Relaxed surfaces of HfNbC2 (R-3m)

Miller indices refer to the conventional cell with roughly a = 3.2 Å, c = 15.7 Å. A slab's termination, or an adsorbate's site, needn't be the most stable one. Unless it was free, the lattice is the bulk crystal's, which may come from another functional.

A (10-14) slab (14 C, 7 Hf and 7 Nb atoms), relaxed in PBEsol:
28
Lattice="3.1946 0 0 0 6.403 0 0 0 28.6132" pbc="T T F"
C 0 3.272 7.485
C 0 6.386 7.509
Hf 1.597 1.621 7.581
Nb 1.597 4.831 7.673
C 1.597 4.842 9.741
Nb 0 0.037 9.81
C 1.597 1.59 9.769
Hf 0 3.198 9.813
C 0 0.036 12.032
Nb 1.597 1.604 12.026
Hf 1.597 4.811 12.036
C 0 3.177 12.078
Hf 0 0 14.307
C 1.597 1.636 14.284
Nb 0 3.202 14.307
C 1.597 4.767 14.329
C 0 3.226 16.535
Hf 1.597 1.592 16.577
Nb 1.597 4.799 16.587
C 0 6.367 16.582
Hf 0 3.205 18.8
C 1.597 4.813 18.844
Nb 0 6.366 18.803
C 1.597 1.561 18.872
Nb 1.597 1.572 20.94
Hf 1.597 4.782 21.032
C 0 0.017 21.104
C 0 3.131 21.128
